Relaxed point defects in SrBaZrTiN4 (P4mm)

Each is one defect in a periodic cell, named by the atoms that it adds and removes. Nearby atoms may have rearranged, and its site needn't be the most stable one. Unless it was free, the lattice is the bulk crystal's, which may come from another functional.

Zr in place of one N atom (Ba8N31Sr8Ti8Zr9, charge +1), relaxed in r2SCAN:
64
Lattice="-8.022 -8.022 0 8.022 -8.022 0 0 -8.022 8.1685" pbc="T T T"
Ba -2.034 -10.02 1.008
Ba 2.011 -9.941 0.995
Ba 2.028 -6.105 0.995
Ba -2.048 -6.021 1.01
Ba 1.964 -14.008 1.056
Ba -6.071 -10.059 1.058
N -0.118 -16.041 1.217
Ba -1.948 -13.8 1.238
Ba 6.085 -10.268 1.235
N -4 -8.026 1.25
N -4.077 -12.015 1.324
N 3.945 -12.043 1.325
N 0.02 -11.907 1.29
N -0.08 -8.017 1.347
N 0.022 -4.147 1.29
N 4.03 -8.026 1.374
Zr -0.063 -16.045 3.25
Zr -3.988 -8.022 3.242
Zr 3.95 -12.063 3.328
Zr -4.072 -12.005 3.327
Zr -0.033 -11.889 3.295
Zr -0.033 -4.154 3.296
Zr -0.04 -8.023 3.354
Zr 4.029 -8.021 3.355
N -0.025 -18.108 3.885
N -0.025 -13.981 3.883
N 5.974 -12.102 4.028
N -2.048 -11.964 4.026
N -3.999 -14.018 4.142
N 4.022 -10.049 4.141
N 2.01 -8.023 4.131
N -1.978 -16.044 4.212
N 3.836 -14.117 4.189
N -6.075 -12.101 4.241
N 1.947 -11.966 4.24
N -4.185 -9.95 4.187
N -2.054 -8.022 4.174
N -0.026 -9.972 4.286
N -0.026 -6.072 4.286
Ti 1.837 -18.233 4.612
Ti 1.836 -13.855 4.612
Ti -2.025 -18.098 4.676
Ti -2.024 -13.989 4.676
Ti -6.007 -14.076 4.753
Ti 5.96 -14.045 4.773
Ti -2.062 -10.022 4.773
Ti 2.015 -9.991 4.754
Zr 2.682 -16.042 5.86
N -1.998 -18.137 6.501
N 1.857 -17.86 6.5
N 1.854 -14.226 6.501
N -1.993 -13.951 6.502
Sr -4.033 -16.041 6.647
N -5.95 -14.103 6.584
N 6.046 -13.846 6.598
N -1.979 -10.22 6.598
N 2.075 -9.963 6.584
Sr 0.265 -8.024 6.62
Sr -0.042 -20.104 6.659
Sr -0.344 -16.048 6.695
Sr -4.016 -12.049 6.664
Sr -0.042 -11.979 6.659
Sr 4.004 -12.023 6.664
Sr 5.272 -16.044 7.418

Zr in place of one N atom (Ba8N31Sr8Ti8Zr9, charge +3), loosely relaxed in r2SCAN:
64
Lattice="-8.022 -8.022 0 8.022 -8.022 0 0 -8.022 8.1685" pbc="T T T"
Ba 2.055 -6.138 0.853
Ba 1.991 -9.967 0.979
Ba -1.968 -9.944 1.011
Ba -2.026 -6.075 1.05
N -0.346 -15.962 1.116
Ba 1.938 -13.997 1.055
Ba -6.068 -10.071 1.06
Ba 5.879 -10.308 1.201
N -4.035 -8.031 1.156
N -0.053 -4.08 1.162
Ba -1.84 -13.492 1.316
N 3.858 -12.068 1.34
N -4.056 -11.996 1.323
N -0.012 -8.03 1.341
N 3.943 -8.017 1.399
N 0.113 -11.844 1.543
Zr -0.201 -16.022 3.134
Zr -4.033 -8.014 3.135
Zr -0.083 -4.122 3.17
Zr 3.89 -12.051 3.339
Zr -4.075 -11.982 3.323
Zr -0.01 -8.036 3.34
Zr 3.995 -7.986 3.368
Zr 0.05 -11.919 3.519
N -0.096 -18.062 3.852
N 0.073 -14.085 4.029
N 3.824 -14.115 3.957
N -6.115 -12.095 4.008
N 5.929 -12.091 3.967
N -2.087 -8.028 3.967
N -2.029 -11.947 4.125
N -2.018 -16.025 4.225
N -3.999 -13.982 4.209
N 3.984 -10.025 4.154
N -4.221 -9.917 4.173
N 2.002 -7.996 4.207
N -0.072 -6.05 4.168
Ti 1.77 -18.237 4.492
N -0.044 -9.956 4.493
N 1.993 -12.053 4.587
Ti -2.053 -18.068 4.662
Ti -6.028 -14.033 4.698
Ti -2.023 -13.975 4.737
Ti 5.964 -14.03 4.681
Ti -2.168 -9.949 4.741
Ti 2.01 -14.062 4.762
Ti 2.028 -9.983 4.87
Zr 3.3 -16.757 6.043
N 1.867 -18.122 6.446
N 2.238 -14.889 6.414
Sr -0.034 -20.085 6.54
N -1.956 -18.135 6.478
N -6.038 -13.98 6.524
N -1.956 -13.932 6.547
N 6.04 -13.8 6.489
Sr -0.155 -16.079 6.603
N -2.615 -9.862 6.558
Sr 0.334 -7.941 6.581
Sr -3.992 -16.018 6.656
Sr -4.099 -12.175 6.69
Sr -0.167 -11.874 6.703
Sr 4.083 -11.929 6.675
N 2.127 -9.859 6.667
Sr 5.512 -15.771 7.781

Zr in place of one N atom (Ba8N31Sr8Ti8Zr9, charge +5), relaxed in r2SCAN:
64
Lattice="-8.022 -8.022 0 8.022 -8.022 0 0 -8.022 8.1685" pbc="T T T"
Ba 2.005 -13.982 1.046
Ba -6.013 -10.087 1.046
Ba 2.059 -10.054 1.063
Ba -1.995 -9.878 1.055
N 4.465 -8.024 1.136
Ba -1.994 -6.167 1.057
Ba 2.059 -5.996 1.064
Ba -2.031 -13.482 1.317
Ba 5.988 -10.587 1.315
N 0.135 -8.024 1.312
N 3.993 -12.23 1.386
N 0.053 -11.857 1.389
N -4.028 -11.84 1.388
N -4.151 -8.023 1.356
N 0.054 -4.189 1.388
Zr -4.094 -8.024 3.34
Zr 0.103 -8.024 3.301
Zr 4.179 -8.024 3.261
Zr -0.115 -16.046 3.363
Zr 4.012 -12.187 3.401
Zr -4.01 -11.882 3.402
Zr 0.031 -11.885 3.391
Zr 0.03 -4.163 3.39
N -1.997 -8.024 3.949
N -0.064 -18.1 3.974
N -3.901 -13.99 3.967
N -0.064 -13.993 3.974
N 4.121 -10.08 3.966
N 2.183 -8.024 4.07
N 1.846 -16.046 4.175
N 6.031 -12.203 4.232
N -5.998 -12.038 4.212
N 2.025 -12.031 4.211
N -1.99 -11.868 4.233
N -1.969 -16.046 4.311
N 3.978 -14.139 4.385
N -4.045 -9.931 4.386
N 0.063 -9.927 4.353
N 0.064 -6.122 4.352
Ti 1.884 -18.075 4.743
Ti -5.871 -14.033 4.713
Ti 1.885 -14.016 4.742
Ti 2.152 -10.037 4.713
Ti -1.993 -18.152 4.752
Ti 6.027 -14.2 4.835
Ti -1.993 -13.94 4.753
Ti -1.994 -9.868 4.835
Sr 0.561 -8.024 6.401
Sr 3.438 -16.047 6.461
N -5.778 -14.071 6.526
N 2.244 -9.998 6.526
N -1.995 -18.162 6.557
N 1.803 -18.057 6.555
N 1.804 -14.034 6.554
N -1.996 -13.929 6.558
Sr 0.026 -20.058 6.697
Sr -3.888 -16.047 6.665
Sr -0.099 -16.046 6.708
Sr -4.04 -12.055 6.682
Sr 0.026 -12.036 6.697
Sr 3.983 -12.015 6.681
N 6.055 -14.36 6.754
N -1.966 -9.705 6.753
Zr 5.996 -16.044 7.951

Zr in place of one N atom (Ba8N31Sr8Ti8Zr9, charge +7), loosely relaxed in r2SCAN:
64
Lattice="-8.022 -8.022 0 8.022 -8.022 0 0 -8.022 8.1685" pbc="T T T"
Ba -6 -10.136 0.946
Ba 5.98 -10.13 0.938
Ba -2.04 -9.921 0.937
Ba 2.021 -9.924 0.937
Ba -1.869 -14.042 0.989
Ba 1.848 -14.037 0.991
N -0.01 -7.677 1.062
N -0.013 -4.357 1.061
N -0.004 -16.175 1.18
N -0.007 -11.905 1.181
Ba 2.575 -6.015 1.205
N -4.216 -8.067 1.35
Ba -2.589 -6.018 1.26
N -3.814 -11.996 1.353
N 3.808 -11.99 1.35
N 4.204 -8.061 1.354
Zr -0.013 -16.276 3.144
Zr -0.014 -11.802 3.145
Zr -0.009 -7.854 3.158
Zr -0.009 -4.18 3.157
Zr -3.877 -12.02 3.329
Zr 3.858 -12.011 3.328
Zr -4.164 -8.045 3.327
Zr 4.146 -8.035 3.33
N -0.008 -18.189 3.939
N -5.986 -12.104 3.933
N 5.963 -12.099 3.939
N -0.007 -9.889 3.939
N -2.06 -7.957 3.939
N 2.036 -7.953 3.934
N -4.021 -10.031 4.135
N 4 -10.025 4.134
N -1.812 -15.873 4.19
N 1.79 -15.868 4.169
N -1.814 -12.205 4.19
N 1.791 -12.21 4.168
N -0.015 -6.017 4.189
N 3.927 -14.039 4.341
N -3.951 -14.039 4.357
Ti -2.016 -18.215 4.629
Ti 1.994 -18.222 4.627
Ti -2.014 -9.862 4.629
Ti 1.993 -9.856 4.63
Ti -5.995 -14.04 4.724
Ti 5.969 -14.039 4.726
Ti -2.123 -14.039 4.902
Ti 2.097 -14.039 4.884
Sr -0.006 -16.513 6.343
Sr -0.005 -11.566 6.342
N -1.969 -18.246 6.42
N 1.963 -18.24 6.418
N -1.969 -9.834 6.42
N 1.963 -9.837 6.422
N -5.993 -14.04 6.523
N 5.962 -14.038 6.524
Sr -0.011 -20.151 6.641
Sr -0.014 -7.927 6.641
Sr -4.132 -16.062 6.676
Sr 4.117 -16.09 6.663
N 1.665 -14.04 6.738
Sr -4.136 -12.017 6.678
Sr 4.115 -11.988 6.661
N -1.766 -14.039 6.764
Zr -0.033 -14.039 8.004

Zr in place of one N atom (Ba8N31Sr8Ti8Zr9, charge -1), loosely relaxed in r2SCAN:
64
Lattice="-8.022 -8.022 0 8.022 -8.022 0 0 -8.022 8.1685" pbc="T T T"
Zr -0.004 -16.046 0.87
Ba -2.046 -14.008 1.018
Ba 2.034 -14.003 0.997
Ba -5.989 -10.067 0.995
Ba 5.978 -10.063 1.018
Ba -2.029 -10.04 1.095
Ba 2.003 -10.037 1.096
Ba -2.03 -6.008 1.095
Ba 2.003 -6.01 1.096
N -0.007 -8.024 1.233
N -4.015 -12.037 1.273
N -0.011 -12.035 1.318
N 4.007 -12.032 1.272
N -4.019 -8.024 1.321
N 4.001 -8.024 1.313
N -0.012 -4.014 1.318
Zr -0.018 -8.024 3.224
Zr -0.014 -12.071 3.324
Zr -4.021 -12.038 3.301
Zr 4 -12.032 3.301
Zr -4.071 -8.024 3.326
Zr 4.032 -8.024 3.32
Zr -0.014 -3.977 3.324
Zr -0.002 -16.046 3.628
N -4.016 -14.035 4.125
N 3.989 -14.029 4.116
N -6.021 -12.029 4.108
N -2.028 -12.042 4.123
N 2.001 -12.04 4.109
N 5.993 -12.026 4.124
N -4.033 -10.041 4.117
N -0.015 -10.035 4.072
N 4.006 -10.035 4.124
N -2.034 -8.024 4.069
N 1.994 -8.024 4.057
N -0.015 -6.013 4.072
N -0.011 -18.076 4.391
N -2.037 -16.046 4.356
N 2.017 -16.046 4.431
N -0.011 -14.016 4.391
Ti -6.017 -14.023 4.682
Ti 5.981 -14.027 4.69
Ti -2.041 -10.043 4.689
Ti 2.004 -10.046 4.681
Ti -2.032 -18.064 4.821
Ti 2.006 -18.069 4.832
Ti -2.032 -14.028 4.821
Ti 2.006 -14.023 4.832
Sr -0.006 -8.023 6.287
N -5.996 -14.013 6.487
N 5.994 -14.028 6.495
N 2.026 -10.055 6.486
N -2.028 -10.041 6.494
N -2.081 -18.118 6.637
N 2.082 -18.144 6.645
N -2.081 -13.973 6.638
N 2.082 -13.947 6.644
Sr -0.022 -20.111 6.688
Sr -4.086 -16.046 6.682
Sr -0.016 -16.046 6.744
Sr 4.043 -16.046 6.69
Sr -4.029 -12.045 6.669
Sr -0.022 -11.98 6.689
Sr 3.994 -12.024 6.669

Zr in place of one N atom (Ba8N31Sr8Ti8Zr9, charge +2, atomic moments summing to 0.8 μB), relaxed in r2SCAN:
64
Lattice="-8.022 -8.022 0 8.022 -8.022 0 0 -8.022 8.1685" pbc="T T T"
Ba 2.055 -6.131 0.859
Ba 1.991 -9.963 1
Ba -1.976 -9.949 1.017
N -0.347 -15.966 1.121
Ba 1.936 -14.003 1.072
Ba -6.071 -10.08 1.066
Ba -2.039 -6.071 1.059
Ba 5.88 -10.308 1.206
N -4.032 -8.035 1.15
N -0.06 -4.083 1.163
Ba -1.838 -13.497 1.308
N 3.852 -12.064 1.341
N -4.053 -11.997 1.322
N -0.019 -8.03 1.338
N 3.948 -8.01 1.407
N 0.114 -11.845 1.548
Zr -0.17 -16.029 3.144
Zr -4.048 -8.023 3.138
Zr -0.084 -4.133 3.18
Zr -4.071 -11.988 3.329
Zr 3.886 -12.047 3.348
Zr -0.019 -8.038 3.348
Zr 3.998 -7.983 3.384
Zr 0.054 -11.918 3.533
N -0.091 -18.067 3.856
N 0.079 -14.081 4.021
N 3.83 -14.116 3.955
N -6.119 -12.089 4.015
N 5.927 -12.084 3.958
N -2.092 -8.023 3.968
N -2.027 -11.954 4.115
N -2.008 -16.021 4.217
N -4.002 -13.98 4.218
N 3.985 -10.02 4.152
N -4.218 -9.924 4.175
N 1.998 -7.993 4.195
N -0.07 -6.054 4.168
Ti 1.776 -18.231 4.484
N -0.037 -9.953 4.484
N 2 -12.051 4.606
Ti -2.049 -18.07 4.653
Ti -6.026 -14.034 4.691
Ti -2.01 -13.985 4.732
Ti 5.951 -14.038 4.67
Ti -2.173 -9.953 4.726
Ti 2.011 -14.057 4.753
Ti 2.025 -9.974 4.86
Zr 3.285 -16.752 6.051
N 2.234 -14.882 6.419
Sr -0.034 -20.089 6.521
N -1.953 -18.135 6.478
N 1.869 -18.119 6.461
N -6.037 -13.985 6.528
N 6.026 -13.797 6.487
Sr -0.152 -16.082 6.591
Sr -3.99 -16.018 6.641
N -1.944 -13.937 6.552
N -2.59 -9.881 6.557
Sr 0.321 -7.933 6.572
Sr -4.097 -12.171 6.675
Sr -0.184 -11.852 6.694
Sr 4.084 -11.923 6.666
N 2.117 -9.837 6.668
Sr 5.512 -15.784 7.772

Zr in place of one N atom (Ba8N31Sr8Ti8Zr9, charge +4, atomic moments summing to 0.7 μB), relaxed in r2SCAN:
64
Lattice="-8.022 -8.022 0 8.022 -8.022 0 0 -8.022 8.1685" pbc="T T T"
Ba 2.059 -6.12 0.864
Ba 1.985 -9.976 0.986
Ba -1.978 -9.935 0.991
Ba -2.035 -6.082 1.045
N -0.35 -15.956 1.13
Ba 1.932 -13.995 1.058
Ba -6.073 -10.07 1.063
Ba 5.877 -10.329 1.179
N -4.05 -8.031 1.159
N -0.06 -4.091 1.16
Ba -1.846 -13.479 1.307
N 3.858 -12.071 1.34
N -4.057 -11.981 1.327
N -0.017 -8.032 1.343
N 3.941 -8.037 1.372
N 0.103 -11.839 1.546
Zr -0.186 -16.019 3.141
Zr -4.036 -8.01 3.133
Zr -0.083 -4.135 3.163
Zr 3.889 -12.056 3.335
Zr -4.076 -11.985 3.317
Zr -0.015 -8.042 3.339
Zr 3.993 -7.996 3.348
Zr 0.051 -11.916 3.521
N -0.075 -18.063 3.842
N 0.062 -14.078 4.046
N 3.83 -14.114 3.98
N -6.12 -12.084 4.027
N 5.935 -12.092 3.974
N -2.094 -8.035 3.981
N -2.041 -11.943 4.128
N -2.014 -16.024 4.2
N -4.006 -13.983 4.181
N 3.993 -10.027 4.153
N -4.23 -9.912 4.16
N 2.001 -8.001 4.207
N -0.07 -6.054 4.17
Ti 1.77 -18.239 4.503
N -0.052 -9.955 4.499
N 1.996 -12.05 4.565
Ti -2.053 -18.074 4.661
Ti -6.026 -14.043 4.7
Ti -2.026 -13.982 4.739
Ti 5.969 -14.035 4.698
Ti 2.008 -14.056 4.761
Ti -2.15 -9.937 4.755
Ti 2.03 -9.992 4.872
Zr 3.301 -16.713 6.066
N 1.873 -18.089 6.434
N 2.231 -14.873 6.418
N -1.952 -18.136 6.468
N -6.025 -13.994 6.52
N -1.965 -13.938 6.543
N 6.039 -13.797 6.497
N -2.644 -9.844 6.546
Sr -0.034 -20.095 6.552
Sr -0.166 -16.072 6.601
Sr 0.338 -7.941 6.591
Sr -3.98 -16.025 6.653
Sr -4.1 -12.174 6.683
Sr -0.14 -11.905 6.707
Sr 4.085 -11.924 6.685
N 2.131 -9.866 6.664
Sr 5.56 -15.781 7.797

Zr in place of one N atom (Ba8N31Sr8Ti8Zr9, charge +6, atomic moments summing to 0.5 μB), loosely relaxed in r2SCAN:
64
Lattice="-8.022 -8.022 0 8.022 -8.022 0 0 -8.022 8.1685" pbc="T T T"
Ba -1.869 -14.037 0.967
Ba 1.855 -14.042 0.98
Ba -6.008 -10.107 0.963
Ba 5.988 -10.108 0.962
Ba -2.034 -9.952 0.96
Ba 2.013 -9.945 0.965
N -0.01 -7.674 1.054
N -0.008 -4.36 1.054
N -0.004 -16.15 1.225
N -0.001 -11.929 1.225
Ba -2.59 -6.016 1.249
Ba 2.579 -6.018 1.2
N -3.823 -11.993 1.348
N 3.816 -11.982 1.336
N -4.203 -8.075 1.337
N 4.201 -8.063 1.348
Zr -0.009 -16.193 3.197
Zr -0.009 -11.886 3.197
Zr -0.009 -7.868 3.161
Zr -0.009 -4.166 3.16
Zr -3.888 -12.017 3.335
Zr 3.868 -12.007 3.326
Zr -4.153 -8.049 3.326
Zr 4.134 -8.039 3.334
N -0.009 -18.17 3.94
N -5.992 -12.104 3.921
N 5.965 -12.099 3.927
N -0.009 -9.909 3.941
N -2.057 -7.958 3.927
N 2.03 -7.952 3.922
N -4.019 -10.033 4.148
N 4.002 -10.024 4.148
N -1.864 -15.96 4.233
N 1.847 -15.97 4.223
N -1.864 -12.118 4.233
N 1.847 -12.109 4.224
N -0.018 -6.017 4.188
N -3.926 -14.039 4.32
N 3.896 -14.039 4.277
Ti -2.012 -18.186 4.632
Ti 1.99 -18.189 4.632
Ti -2.012 -9.892 4.633
Ti 1.99 -9.889 4.632
Ti -5.985 -14.039 4.704
Ti 5.956 -14.039 4.7
Ti 2.032 -14.039 4.845
Ti -2.06 -14.039 4.864
N -1.969 -18.245 6.432
N 1.959 -18.242 6.432
Sr -0.009 -16.524 6.365
Sr -0.01 -11.554 6.365
N -1.97 -9.832 6.433
N 1.959 -9.837 6.432
N -5.993 -14.038 6.507
N 5.94 -14.04 6.502
Sr -0.016 -20.157 6.623
Sr 4.083 -16.094 6.633
Sr -4.107 -12.006 6.649
Sr 4.085 -11.984 6.633
Sr -0.014 -7.922 6.623
Sr -4.108 -16.073 6.65
N -1.748 -14.039 6.735
N 1.668 -14.039 6.709
Zr -0.025 -14.039 7.989

Zr in place of one Sr atom (Ba8N32Sr7Ti8Zr9, charge +2), loosely relaxed in r2SCAN:
64
Lattice="-8.022 -8.022 0 8.022 -8.022 0 0 -8.022 8.1685" pbc="T T T"
N -0.003 -8.018 0.866
Ba -2.055 -10.077 1.048
Ba -2.003 -14.041 1.082
Ba 2.003 -14.041 1.079
Ba 2.056 -10.074 1.067
Ba -6.029 -10.017 1.069
Ba 6.03 -10.025 1.074
Ba -2.063 -5.959 1.064
Ba 2.065 -5.973 1.06
N 0.006 -16.04 1.201
N 0.014 -11.99 1.325
N -3.957 -8.023 1.324
N 3.985 -8.025 1.323
N 0.018 -4.057 1.323
N -4.007 -12.033 1.386
N 4.014 -12.024 1.382
Zr 0.005 -16.045 3.205
Zr -0.004 -8.021 3.227
Zr 0.004 -12.01 3.325
Zr -3.979 -8.02 3.323
Zr 3.994 -8.021 3.323
Zr 0 -4.036 3.322
Zr -4.005 -12.038 3.395
Zr 4.014 -12.032 3.391
N 0.009 -18.038 4.016
N -1.989 -16.042 4.006
N 2 -16.044 4.01
N 0.007 -14.052 4.017
N -0.001 -9.978 4.081
N -1.957 -8.022 4.095
N 1.954 -8.022 4.052
N -0.001 -6.065 4.084
N -3.988 -14.06 4.275
N 3.996 -14.051 4.262
N -1.985 -12.058 4.26
N -6.03 -12.02 4.26
N 1.994 -12.046 4.264
N 6.034 -12.009 4.26
N -4.025 -10.015 4.26
N 4.033 -10.008 4.271
Ti -1.911 -17.954 4.743
Ti 1.911 -17.955 4.743
Ti 1.909 -14.135 4.742
Ti -1.91 -14.135 4.751
Ti -6.018 -14.041 4.766
Ti 6.016 -14.037 4.772
Ti -2.005 -10.028 4.769
Ti 2.004 -10.025 4.766
N -1.653 -17.708 6.566
N 1.675 -17.709 6.57
N -1.648 -14.385 6.574
N 1.666 -14.389 6.569
N -6.002 -14.038 6.582
N 6.018 -14.025 6.587
Sr -4.034 -12.028 6.587
Sr 4 -12.031 6.587
N -2.008 -10.04 6.585
N 2.023 -10.027 6.581
Sr -0.01 -20.01 6.681
Sr -3.977 -16.044 6.684
Sr 3.962 -16.042 6.681
Sr -0.011 -12.071 6.68
Sr -0.006 -8.027 6.669
Zr 0 -16.04 6.981

Ti in place of one N atom (Ba8N31Sr8Ti9Zr8, charge +1), relaxed in r2SCAN:
64
Lattice="-8.022 -8.022 0 8.022 -8.022 0 0 -8.022 8.1685" pbc="T T T"
Ba -2.055 -10.04 1.045
Ba 2.026 -9.931 0.989
Ba 2.017 -6.114 0.987
Ba -2.047 -6.004 1.045
Ba 1.973 -14.007 1.078
Ba -6.038 -10.059 1.077
Ba -1.913 -13.919 1.189
Ba 6.1 -10.148 1.192
N -0.011 -16.047 1.298
N -4.054 -12.071 1.312
N 3.967 -12.001 1.312
N 0.03 -11.913 1.278
N -3.997 -8.02 1.281
N 0.031 -4.126 1.278
N -0.075 -8.025 1.351
N 4.083 -8.02 1.393
Zr 0.005 -16.044 3.324
Zr -4.051 -12.049 3.317
Zr 3.971 -12.016 3.316
Zr -0.026 -11.899 3.286
Zr -4.019 -8.023 3.278
Zr -0.026 -4.146 3.285
Zr -0.038 -8.022 3.357
Zr 4.048 -8.023 3.376
N 0.01 -18.126 3.912
N 0.01 -13.962 3.913
N 5.985 -12.092 4.03
N -2.037 -11.974 4.03
N 3.845 -14.078 4.138
N -4.177 -9.988 4.14
N 2.012 -8.022 4.125
N -1.952 -16.044 4.227
N -3.989 -14.031 4.186
N -6.057 -12.124 4.245
N 1.965 -11.942 4.246
N 4.033 -10.035 4.187
N -2.063 -8.022 4.176
N -0.026 -9.975 4.275
N -0.026 -6.07 4.275
Ti 1.881 -18.271 4.62
Ti 1.882 -13.818 4.62
Ti -2 -18.093 4.689
Ti -2.001 -13.995 4.688
Ti 5.971 -14.042 4.747
Ti -2.051 -10.024 4.747
Ti -6.016 -14.093 4.769
Ti 2.007 -9.973 4.769
Ti 2.404 -16.045 5.713
N -1.979 -18.152 6.519
N 1.893 -17.757 6.48
N 1.895 -14.333 6.481
N -1.982 -13.936 6.518
N -5.965 -14.109 6.6
N 6.038 -13.904 6.582
N -1.981 -10.162 6.582
N 2.054 -9.956 6.6
Sr -0.059 -20.127 6.662
Sr -4.055 -16.047 6.664
Sr -3.984 -12.076 6.658
Sr -0.06 -11.965 6.662
Sr 4.039 -11.986 6.659
Sr 0.169 -8.02 6.67
Sr -0.375 -16.042 6.757
Sr 4.864 -16.044 7.155

Ti in place of one N atom (Ba8N31Sr8Ti9Zr8, charge +3, atomic moments summing to 1.6 μB), loosely relaxed in r2SCAN:
64
Lattice="-8.022 -8.022 0 8.022 -8.022 0 0 -8.022 8.1685" pbc="T T T"
Ba 2.033 -6.093 0.941
Ba -1.994 -10.009 1.034
Ba 1.997 -9.928 1.007
Ba -2.087 -6.025 1.046
Ba 1.992 -14.004 1.063
Ba -6.051 -10.059 1.067
N -0.152 -15.983 1.228
Ba -1.93 -13.807 1.195
Ba 6.046 -10.16 1.184
N -0.022 -4.132 1.206
N -4.04 -11.995 1.333
N 3.919 -11.985 1.3
N -4.03 -8.082 1.288
N -0.07 -7.997 1.347
N 0.058 -11.946 1.378
N 4.021 -7.997 1.372
Zr -0.081 -16.027 3.223
Zr -0.067 -4.145 3.203
Zr -4.039 -11.991 3.324
Zr 3.941 -12.009 3.296
Zr -3.98 -8.035 3.275
Zr -0.029 -8.01 3.341
Zr 4.019 -7.995 3.342
Zr 0.025 -11.949 3.368
N -0.037 -18.094 3.839
N 3.869 -14.069 3.99
N 0.094 -14.041 4.019
N 5.958 -12.059 4.013
N -6.086 -12.134 4.054
N -2.011 -11.975 4.101
N 2.003 -7.996 4.142
N -1.97 -16.022 4.178
N -3.987 -13.998 4.162
N 4.015 -10.009 4.173
N -2.055 -8.014 4.2
N -0.056 -6.043 4.231
N -0.011 -9.98 4.273
N -4.233 -9.941 4.302
N 2 -12.001 4.403
Ti 1.776 -18.315 4.573
Ti -2.038 -18.069 4.674
Ti -6.02 -14.051 4.741
Ti -2.03 -13.987 4.718
Ti 5.986 -14.005 4.733
Ti 1.982 -13.941 4.711
Ti -2.017 -10 4.804
Ti 2.011 -9.974 4.808
Ti 2.637 -16.456 5.839
N -1.993 -18.109 6.489
N 1.723 -18.022 6.489
N 2.037 -14.665 6.451
N -2.018 -13.972 6.528
N 6.021 -13.816 6.545
N -5.973 -14.032 6.56
N -1.921 -10.115 6.613
N 2.069 -9.905 6.616
Sr -0.042 -20.103 6.685
Sr -4.035 -16.015 6.661
Sr -0.321 -16.025 6.715
Sr -4.025 -12.023 6.677
Sr -0.091 -11.949 6.689
Sr 4.082 -11.902 6.665
Sr 0.221 -7.997 6.668
Sr 5.032 -15.939 7.268

Ti in place of one N atom (Ba8N31Sr8Ti9Zr8, charge +5), loosely relaxed in r2SCAN:
64
Lattice="-8.022 -8.022 0 8.022 -8.022 0 0 -8.022 8.1685" pbc="T T T"
Ba 2.016 -13.968 1.048
Ba -6.004 -10.102 1.048
Ba 2.062 -10.055 1.07
Ba -1.997 -9.888 1.062
N 4.551 -8.022 1.082
Ba -1.995 -6.161 1.058
Ba 2.062 -5.993 1.069
Ba -2.01 -13.532 1.283
Ba 6.011 -10.537 1.278
N 0.14 -8.024 1.312
N 4.004 -12.216 1.386
N -4.016 -11.854 1.387
N 0.058 -11.852 1.393
N -4.166 -8.024 1.358
N 0.058 -4.196 1.391
Zr 4.197 -8.023 3.235
Zr -4.102 -8.025 3.341
Zr 0.106 -8.024 3.303
Zr -0.1 -16.046 3.365
Zr 4.024 -12.174 3.399
Zr -3.998 -11.895 3.4
Zr 0.024 -11.879 3.395
Zr 0.025 -4.167 3.394
N -2.003 -8.024 3.933
N -0.059 -18.101 3.97
N -3.895 -14 3.961
N -0.058 -13.991 3.971
N 4.127 -10.069 3.96
N 2.191 -8.024 4.039
N 1.845 -16.047 4.191
N -5.995 -12.048 4.204
N 2.027 -12.022 4.205
N -1.963 -16.046 4.294
N 6.032 -12.207 4.267
N -1.989 -11.864 4.267
N 3.979 -14.137 4.383
N -4.043 -9.934 4.385
N 0.056 -9.919 4.371
N 0.056 -6.128 4.37
Ti 1.891 -18.084 4.744
Ti -5.875 -14.044 4.716
Ti 1.892 -14.009 4.744
Ti 2.147 -10.025 4.716
Ti -1.989 -18.151 4.751
Ti 6.018 -14.222 4.849
Ti -1.988 -13.94 4.751
Ti -2.004 -9.846 4.848
Sr 0.505 -8.025 6.449
Sr 3.453 -16.048 6.476
N -5.781 -14.073 6.529
N 2.243 -9.995 6.529
N -1.992 -18.149 6.557
N 1.807 -18.075 6.556
N 1.809 -14.016 6.556
N -1.992 -13.942 6.557
Sr 0.034 -20.045 6.694
Sr -3.898 -16.045 6.663
Sr -0.091 -16.046 6.714
Sr -4.045 -12.061 6.682
Sr 0.035 -12.05 6.696
Sr 3.979 -12.012 6.68
N 6.02 -14.464 6.773
N -2.002 -9.597 6.771
Ti 5.923 -16.043 7.892

Ti in place of one N atom (Ba8N31Sr8Ti9Zr8, charge +7), loosely relaxed in r2SCAN:
64
Lattice="-8.022 -8.022 0 8.022 -8.022 0 0 -8.022 8.1685" pbc="T T T"
Ba -5.997 -10.133 0.947
Ba 5.98 -10.133 0.946
Ba -2.041 -9.924 0.943
Ba 2.023 -9.923 0.947
Ba -1.867 -14.039 0.995
Ba 1.846 -14.04 1.002
N -0.008 -7.574 1.006
N -0.009 -4.459 1.006
N -0.005 -16.174 1.183
N -0.004 -11.905 1.183
Ba -2.571 -6.018 1.208
Ba 2.56 -6.018 1.16
N -3.809 -11.991 1.359
N 3.803 -11.986 1.354
N -4.218 -8.071 1.354
N 4.213 -8.067 1.356
Zr -0.014 -16.268 3.149
Zr -0.013 -11.811 3.149
Zr -0.008 -7.835 3.128
Zr -0.009 -4.198 3.129
Zr -3.876 -12.031 3.335
Zr 3.859 -12.021 3.331
Zr -4.164 -8.035 3.331
Zr 4.146 -8.027 3.332
N -0.006 -18.196 3.901
N -5.992 -12.107 3.92
N 5.968 -12.102 3.925
N -0.007 -9.883 3.901
N -2.054 -7.954 3.925
N 2.03 -7.95 3.919
N -4.021 -10.031 4.131
N 4 -10.026 4.131
N -1.811 -15.867 4.205
N 1.787 -15.856 4.181
N -1.81 -12.212 4.204
N 1.787 -12.222 4.182
N -0.013 -6.017 4.172
N -3.942 -14.04 4.406
N 3.921 -14.039 4.394
Ti -2.007 -18.211 4.625
Ti 1.985 -18.22 4.625
Ti -2.007 -9.866 4.626
Ti 1.984 -9.859 4.625
Ti -5.991 -14.04 4.723
Ti 5.97 -14.039 4.724
Ti -2.102 -14.039 4.942
Ti 2.081 -14.039 4.931
N -1.969 -18.243 6.416
N 1.96 -18.24 6.416
Sr -0.007 -16.447 6.383
Sr -0.009 -11.63 6.382
N -1.969 -9.834 6.418
N 1.959 -9.838 6.416
N -6.005 -14.039 6.522
N 5.978 -14.038 6.523
Sr -0.013 -20.142 6.637
Sr -0.013 -7.935 6.637
Sr -4.149 -16.08 6.671
Sr 4.131 -16.103 6.656
Sr -4.149 -12 6.671
Sr 4.131 -11.975 6.659
N -1.63 -14.038 6.793
N 1.545 -14.038 6.777
Ti -0.028 -14.039 8.024
